Relaxed structures from a DFT study of Cp adsorbed on Al/Ni-terminated NiAl(110) precovered with 2.1 I per nm²

They can include metastable forms and reference structures, such as a clean host or a free molecule. Learned potentials proposed many of the starting structures, and made any amorphous part.

A slab (Al32C5H5I2Ni32), relaxed in rev-vdW-DF2 with the first 32 atoms held:
76
Lattice="9.9787 0 0 -3.3262 9.408 0 0 0 22.5" pbc="T T F"
Ni 0 0 6
Al 2.495 0 6
Ni 4.989 0 6
Al 7.484 0 6
Al -0.832 2.352 6
Ni 1.663 2.352 6
Al 4.158 2.352 6
Ni 6.652 2.352 6
Ni -1.663 4.704 6
Al 0.832 4.704 6
Ni 3.326 4.704 6
Al 5.821 4.704 6
Al -2.495 7.056 6
Ni 0 7.056 6
Al 2.495 7.056 6
Ni 4.989 7.056 6
Al 0.832 1.176 8.037
Ni 3.326 1.176 8.037
Al 5.821 1.176 8.037
Ni 8.316 1.176 8.037
Ni 0 3.528 8.037
Al 2.495 3.528 8.037
Ni 4.989 3.528 8.037
Al 7.484 3.528 8.037
Al -0.832 5.88 8.037
Ni 1.663 5.88 8.037
Al 4.158 5.88 8.037
Ni 6.653 5.88 8.037
Ni -1.663 8.232 8.037
Al 0.832 8.232 8.037
Ni 3.326 8.232 8.037
Al 5.821 8.232 8.037
Al 2.482 0.013 10.034
Ni 1.672 2.364 10.03
Ni -1.675 4.737 10.025
Al 0.823 4.71 10.012
Ni 3.318 4.691 10.03
Al 5.805 4.712 10.034
Ni -0.035 7.056 10.025
Al 7.476 0.006 10.143
Ni 9.948 0.006 10.118
Al 4.152 2.356 10.063
Ni 6.656 2.356 10.079
Al 9.135 2.357 10.051
Al 2.486 7.066 10.051
Ni 4.973 7.083 10.118
Al 7.465 7.069 10.069
Ni 1.661 9.403 10.079
Ni 3.316 1.196 12.008
Al 0.8 1.274 12.043
Ni 4.967 3.532 12.008
Ni 0.022 3.601 11.957
Al 7.541 3.58 12.042
Ni 1.601 5.835 11.957
Al 4.055 5.877 12.043
Ni 6.628 5.867 11.992
Al 0.801 8.161 12.042
Ni -1.659 8.259 11.991
Al 5.796 1.194 12.086
Al -0.846 5.89 12.145
Ni 8.315 1.319 12.157
Al 2.468 3.547 12.153
Ni 3.19 8.186 12.157
Al 5.848 8.213 12.169
C 7.279 1.057 14.062
C 3.095 9.254 14.06
C 8.641 0.621 14.168
C 3.959 8.114 14.167
C 5.346 8.569 14.223
I 2.457 0.003 14.288
I 5.8 4.736 14.288
H 6.935 2.003 14.487
H 2.089 9.263 14.485
H 9.433 1.248 14.578
H 3.631 7.159 14.576
H 6.108 8.03 14.792

A slab (Al32C5H5I2Ni32), relaxed in rev-vdW-DF2 with the first 32 atoms held:
76
Lattice="9.9787 0 0 -3.3262 9.408 0 0 0 22.5" pbc="T T F"
Ni 0 0 6
Al 2.495 0 6
Ni 4.989 0 6
Al 7.484 0 6
Al -0.832 2.352 6
Ni 1.663 2.352 6
Al 4.158 2.352 6
Ni 6.652 2.352 6
Ni -1.663 4.704 6
Al 0.832 4.704 6
Ni 3.326 4.704 6
Al 5.821 4.704 6
Al -2.495 7.056 6
Ni 0 7.056 6
Al 2.495 7.056 6
Ni 4.989 7.056 6
Al 0.832 1.176 8.037
Ni 3.326 1.176 8.037
Al 5.821 1.176 8.037
Ni 8.316 1.176 8.037
Ni 0 3.528 8.037
Al 2.495 3.528 8.037
Ni 4.989 3.528 8.037
Al 7.484 3.528 8.037
Al -0.832 5.88 8.037
Ni 1.663 5.88 8.037
Al 4.158 5.88 8.037
Ni 6.653 5.88 8.037
Ni -1.663 8.232 8.037
Al 0.832 8.232 8.037
Ni 3.326 8.232 8.037
Al 5.821 8.232 8.037
Al 2.487 0.015 10.009
Ni 1.645 2.374 10.024
Al 4.157 2.352 10.038
Al 0.821 4.711 10.033
Al 5.805 4.707 10.031
Ni -0.001 7.047 10.026
Al 7.463 7.071 10.043
Al 7.479 0.001 10.145
Ni 9.947 0.012 10.097
Ni 6.65 2.341 10.076
Al 9.14 2.351 10.077
Ni -1.663 4.732 10.054
Ni 3.305 4.692 10.053
Al 2.485 7.067 10.075
Ni 4.985 7.089 10.118
Ni 1.669 9.397 10.058
Ni -1.647 8.295 11.933
Ni 3.309 1.158 11.956
Ni 4.965 3.513 12.005
Ni 0.013 3.575 12.01
Al 7.511 3.557 12.029
Ni 1.627 5.847 12.009
Al 4.09 5.882 12.033
Ni 6.637 5.873 11.982
Al 0.862 1.205 12.097
Al 5.772 1.179 12.091
Al 2.527 3.463 12.091
Al -0.904 5.977 12.089
Al 0.761 8.237 12.098
Ni 8.304 1.292 12.162
Ni 3.208 8.192 12.165
Al 5.887 8.22 12.176
C 7.301 1.026 14.079
C 3.122 9.218 14.081
C 8.665 0.594 14.173
C 3.99 8.081 14.175
C 5.377 8.542 14.229
I 5.854 4.719 14.288
I 0.677 4.81 14.3
H 6.955 1.971 14.501
H 2.117 9.227 14.507
H 9.461 1.224 14.572
H 3.669 7.122 14.581
H 6.141 8.004 14.795

A slab (Al32C5H5I2Ni32), relaxed in rev-vdW-DF2 with the first 32 atoms held:
76
Lattice="9.9787 0 0 -3.3262 9.408 0 0 0 22.5" pbc="T T F"
Ni 0 0 6
Al 2.495 0 6
Ni 4.989 0 6
Al 7.484 0 6
Al -0.832 2.352 6
Ni 1.663 2.352 6
Al 4.158 2.352 6
Ni 6.652 2.352 6
Ni -1.663 4.704 6
Al 0.832 4.704 6
Ni 3.326 4.704 6
Al 5.821 4.704 6
Al -2.495 7.056 6
Ni 0 7.056 6
Al 2.495 7.056 6
Ni 4.989 7.056 6
Al 0.832 1.176 8.037
Ni 3.326 1.176 8.037
Al 5.821 1.176 8.037
Ni 8.316 1.176 8.037
Ni 0 3.528 8.037
Al 2.495 3.528 8.037
Ni 4.989 3.528 8.037
Al 7.484 3.528 8.037
Al -0.832 5.88 8.037
Ni 1.663 5.88 8.037
Al 4.158 5.88 8.037
Ni 6.653 5.88 8.037
Ni -1.663 8.232 8.037
Al 0.832 8.232 8.037
Ni 3.326 8.232 8.037
Al 5.821 8.232 8.037
Al 2.482 0.004 10.037
Al 4.16 2.345 10.039
Ni 1.664 2.362 10.001
Al 0.839 4.709 10.033
Ni 3.306 4.702 10.037
Al 2.486 7.039 10.029
Al -2.501 7.075 10.035
Ni -0.004 0.019 10.067
Al 7.476 0.022 10.085
Al 9.13 2.353 10.077
Al 5.83 4.697 10.056
Ni 8.302 4.719 10.059
Ni -0.006 7.061 10.057
Ni 4.978 7.051 10.071
Ni 1.684 9.392 10.065
Ni 6.655 2.348 10.191
Ni 0.039 3.562 11.949
Ni 3.315 1.179 11.954
Ni 4.98 3.485 11.973
Ni 1.652 5.86 12.004
Ni 6.672 5.917 11.992
Ni -1.658 8.247 12.008
Ni 3.284 8.17 11.976
Al 5.762 8.288 12.041
Al 0.865 1.219 12.095
Ni 8.313 1.211 12.112
Al 2.497 3.491 12.146
Al 4.21 5.789 12.07
Al -0.786 5.855 12.087
Al 0.772 8.272 12.09
Al 5.776 1.144 12.238
Al 7.495 3.59 12.214
I 2.733 6.91 14.275
I 7.178 7.313 14.292
C 7.624 1.096 14.393
C 8.245 2.371 14.446
C 6.198 1.308 14.526
H -0.665 2.557 14.523
H 8.126 0.144 14.552
C 7.223 3.365 14.579
C 5.975 2.698 14.653
H 5.471 0.531 14.761
H 5.005 3.175 14.795
H 7.387 4.421 14.785

A slab (Al32C5H5I2Ni32), relaxed in rev-vdW-DF2 with the first 32 atoms held:
76
Lattice="9.9787 0 0 -3.3262 9.408 0 0 0 22.5" pbc="T T F"
Ni 0 0 6
Al 2.495 0 6
Ni 4.989 0 6
Al 7.484 0 6
Al -0.832 2.352 6
Ni 1.663 2.352 6
Al 4.158 2.352 6
Ni 6.652 2.352 6
Ni -1.663 4.704 6
Al 0.832 4.704 6
Ni 3.326 4.704 6
Al 5.821 4.704 6
Al -2.495 7.056 6
Ni 0 7.056 6
Al 2.495 7.056 6
Ni 4.989 7.056 6
Al 0.832 1.176 8.037
Ni 3.326 1.176 8.037
Al 5.821 1.176 8.037
Ni 8.316 1.176 8.037
Ni 0 3.528 8.037
Al 2.495 3.528 8.037
Ni 4.989 3.528 8.037
Al 7.484 3.528 8.037
Al -0.832 5.88 8.037
Ni 1.663 5.88 8.037
Al 4.158 5.88 8.037
Ni 6.653 5.88 8.037
Ni -1.663 8.232 8.037
Al 0.832 8.232 8.037
Ni 3.326 8.232 8.037
Al 5.821 8.232 8.037
Al 7.473 0.006 10.038
Al -0.815 2.361 10.037
Ni 6.655 2.359 10.033
Al 0.84 4.688 10.033
Ni 3.317 4.703 10.035
Al 5.828 4.719 10.035
Ni 5 7.056 10.04
Al 7.47 7.051 10.03
Ni -3.318 9.39 10.036
Al 2.506 0.001 10.092
Ni 1.678 2.349 10.061
Al 4.167 2.329 10.071
Ni 8.316 4.696 10.052
Ni -0.002 7.059 10.084
Al 2.491 7.053 10.065
Ni 4.987 0 10.177
Ni 8.336 1.206 11.941
Ni 5.028 3.579 11.945
Ni -0.005 3.514 12.014
Al -0.843 5.854 12.028
Ni 1.648 5.853 11.996
Ni 6.648 5.859 12.011
Ni -1.705 8.183 11.99
Ni 3.314 8.254 11.988
Al 0.82 1.166 12.085
Ni 3.353 1.153 12.106
Al 2.578 3.488 12.083
Al 7.487 3.515 12.144
Al 4.153 5.888 12.1
Al 5.737 8.293 12.1
Al 5.882 1.23 12.184
Al 0.825 8.195 12.212
I 1.055 4.602 14.3
I 7.265 7.223 14.297
C 3.713 0.593 14.384
C 4.861 1.433 14.493
C 0.849 8.639 14.489
C 6.012 0.608 14.618
H 2.686 0.913 14.557
H 4.839 2.519 14.567
C 2.26 8.664 14.623
H 0.213 7.781 14.704
H 7.035 0.952 14.759
H 2.9 7.793 14.761

A slab (Al32C5H5I2Ni32), relaxed in rev-vdW-DF2 with the first 32 atoms held:
76
Lattice="9.9787 0 0 -3.3262 9.408 0 0 0 22.5" pbc="T T F"
Ni 0 0 6
Al 2.495 0 6
Ni 4.989 0 6
Al 7.484 0 6
Al -0.832 2.352 6
Ni 1.663 2.352 6
Al 4.158 2.352 6
Ni 6.652 2.352 6
Ni -1.663 4.704 6
Al 0.832 4.704 6
Ni 3.326 4.704 6
Al 5.821 4.704 6
Al -2.495 7.056 6
Ni 0 7.056 6
Al 2.495 7.056 6
Ni 4.989 7.056 6
Al 0.832 1.176 8.037
Ni 3.326 1.176 8.037
Al 5.821 1.176 8.037
Ni 8.316 1.176 8.037
Ni 0 3.528 8.037
Al 2.495 3.528 8.037
Ni 4.989 3.528 8.037
Al 7.484 3.528 8.037
Al -0.832 5.88 8.037
Ni 1.663 5.88 8.037
Al 4.158 5.88 8.037
Ni 6.653 5.88 8.037
Ni -1.663 8.232 8.037
Al 0.832 8.232 8.037
Ni 3.326 8.232 8.037
Al 5.821 8.232 8.037
Al 2.496 0.02 10.037
Ni 9.957 0.005 10.036
Al 4.138 2.355 10.033
Ni 3.326 4.695 10.036
Al -2.488 7.049 10.04
Ni 0.004 7.063 10.033
Al 2.504 7.069 10.035
Ni 4.984 7.067 10.04
Al 4.156 9.395 10.03
Al -0.837 2.365 10.091
Ni 1.655 2.366 10.059
Ni 6.653 2.353 10.084
Al 0.805 4.706 10.069
Al 5.817 4.701 10.067
Ni 1.654 9.406 10.052
Ni 8.313 4.704 10.178
Ni 1.694 5.934 11.945
Ni -1.644 8.266 11.941
Ni 8.282 1.125 11.99
Ni 3.312 1.168 12.014
Al 5.797 1.158 12.029
Ni 4.963 3.504 11.995
Ni 6.674 5.878 11.993
Ni 3.306 8.222 12.011
Al 0.823 1.167 12.086
Ni -0.036 3.551 12.101
Al 2.423 3.596 12.085
Al 4.163 5.88 12.099
Al 0.817 8.232 12.144
Al 5.903 8.177 12.098
Al 7.448 3.51 12.212
Al -0.803 5.958 12.184
I 3.979 2.533 14.3
I 4.384 9.265 14.296
C -0.711 3.723 14.399
C 7.83 3.699 14.489
C -0.307 5.087 14.504
H -0.065 2.862 14.563
C 7.375 5.038 14.613
H 0.722 5.432 14.582
C -1.472 5.894 14.616
H 7.234 2.812 14.704
H 6.34 5.347 14.748
H -1.495 6.973 14.752

A slab (Al32I2Ni32), relaxed in rev-vdW-DF2 with the first 32 atoms held:
66
Lattice="9.9787 0 0 -3.3262 9.408 0 0 0 22.5" pbc="T T F"
Ni 0 0 6
Al 2.495 0 6
Ni 4.989 0 6
Al 7.484 0 6
Al -0.832 2.352 6
Ni 1.663 2.352 6
Al 4.158 2.352 6
Ni 6.652 2.352 6
Ni -1.663 4.704 6
Al 0.832 4.704 6
Ni 3.326 4.704 6
Al 5.821 4.704 6
Al -2.495 7.056 6
Ni 0 7.056 6
Al 2.495 7.056 6
Ni 4.989 7.056 6
Al 0.832 1.176 8.037
Ni 3.326 1.176 8.037
Al 5.821 1.176 8.037
Ni 8.316 1.176 8.037
Ni 0 3.528 8.037
Al 2.495 3.528 8.037
Ni 4.989 3.528 8.037
Al 7.484 3.528 8.037
Al -0.832 5.88 8.037
Ni 1.663 5.88 8.037
Al 4.158 5.88 8.037
Ni 6.653 5.88 8.037
Ni -1.663 8.232 8.037
Al 0.832 8.232 8.037
Ni 3.326 8.232 8.037
Al 5.821 8.232 8.037
Al 7.481 0.002 10.033
Al 9.145 2.354 10.031
Al 0.829 4.706 10.032
Al 2.492 7.058 10.031
Ni 0.01 0.002 10.054
Al 2.492 0.002 10.059
Ni 4.975 0.002 10.054
Ni 1.665 2.342 10.055
Al 4.156 2.353 10.081
Ni 6.646 2.365 10.054
Ni 3.336 4.705 10.055
Al 5.818 4.706 10.059
Ni 8.301 4.707 10.055
Ni 4.991 7.045 10.054
Ni -0.007 7.069 10.055
Al 7.481 7.058 10.081
Ni 3.326 1.178 12.02
Ni 8.303 1.165 11.964
Ni 0.006 3.545 11.964
Ni 4.988 3.528 12.021
Ni 1.649 5.869 11.964
Ni 6.651 5.881 12.021
Ni -1.665 8.233 12.021
Ni 3.332 8.248 11.964
Al 0.76 1.227 12.119
Al 5.835 1.166 12.136
Al 2.476 3.542 12.132
Al 7.547 3.483 12.116
Al -0.819 5.871 12.137
Al 4.087 5.93 12.119
Al 0.895 8.188 12.116
Al 5.801 8.246 12.131
I 2.462 0.025 14.274
I 5.789 4.728 14.274
